Relaxed surfaces of C4K3S (P3m1)

Miller indices refer to the conventional cell with roughly a = 5.0 Å, c = 18.4 Å. A slab's termination, or an adsorbate's site, needn't be the most stable one. Unless it was free, the lattice is the bulk crystal's, which may come from another functional.

A (0001) slab (8 C, 6 K and 2 S atoms), relaxed in r2SCAN+rVV10 with the first 4 atoms held:
16
Lattice="4.9561 0 0 -2.478 4.2921 0 0 0 30.3225" pbc="T T F"
K 2.478 1.431 12.421
K 0 2.861 14.527
S 2.478 1.431 15.534
K 0 0 16.916
K 0 2.861 7.732
K 0 0 10.201
S 0 2.861 11.069
C 1.24 0.716 19.848
C 3.716 0.716 19.848
C 0 1.431 19.846
C 2.478 2.86 19.848
C -1.238 3.576 19.846
C 1.238 3.576 19.846
C 2.478 1.431 19.862
C 0 2.861 19.858
K 0 0 22.611

A (0001) slab (8 C, 6 K and 2 S atoms), relaxed in r2SCAN+rVV10 with the first 4 atoms held:
16
Lattice="4.9561 0 0 -2.478 4.2921 0 0 0 30.9237" pbc="T T F"
K 0 2.861 14.008
K 0 0 16.389
S 0 2.861 17.278
K 2.478 1.431 18.649
C 1.24 0.716 7.771
C 3.716 0.716 7.771
C 0 1.431 7.771
C 2.478 1.431 7.782
C 0 2.861 7.782
C 2.478 2.861 7.771
C -1.238 3.576 7.771
C 1.238 3.576 7.771
K 0 0 10.522
K 0 2.861 20.694
S 2.478 1.431 21.826
K 0 0 23.122
